Relaxed crystal structures

NiS2 (Pa-3), relaxed in r2SCAN+rVV10:
{"group": "Pa-3", "cell": {"a": 5.664}, "sites": [["Ni", "4a", 0, 0, 0], ["S", "8c", 0.3943, 0.3943, 0.3943]]}

CoS2 (Pa-3), relaxed in r2SCAN+rVV10:
{"group": "Pa-3", "cell": {"a": 5.505}, "sites": [["Co", "4a", 0, 0, 0], ["S", "8c", 0.3899, 0.3899, 0.3899]]}

CoS2 (Pnnm), relaxed in r2SCAN+rVV10:
{"group": "Pnnm", "cell": {"a": 4.507, "b": 5.474, "c": 3.46}, "sites": [["Co", "2a", 0, 0, 0], ["S", "4g", 0.1888, 0.3846, 0]]}

MnS2 (Pnnm), relaxed in r2SCAN+rVV10:
{"group": "Pnnm", "cell": {"a": 5.035, "b": 5.909, "c": 3.463}, "sites": [["Mn", "2a", 0, 0, 0], ["S", "4g", 0.2215, 0.3682, 0]]}

MnS2 (Pnnm), no spin, relaxed in r2SCAN+rVV10:
{"group": "Pnnm", "cell": {"a": 4.677, "b": 5.509, "c": 3.162}, "sites": [["Mn", "2a", 0, 0, 0], ["S", "4g", 0.1898, 0.3697, 0]]}

VS2 (I-4m2), relaxed in r2SCAN+rVV10:
{"group": "I-4m2", "cell": {"a": 6.699, "c": 9.53}, "sites": [["V", "8i", 0.2274, 0, 0.145], ["S", "8i", 0.254, 0, 0.8793], ["S", "8i", 0.259, 0, 0.3788]]}

NiS2 (Pnnm), relaxed in r2SCAN+rVV10:
{"group": "Pnnm", "cell": {"a": 4.615, "b": 5.663, "c": 3.54}, "sites": [["Ni", "2a", 0, 0, 0], ["S", "4g", 0.1798, 0.3909, 0]]}
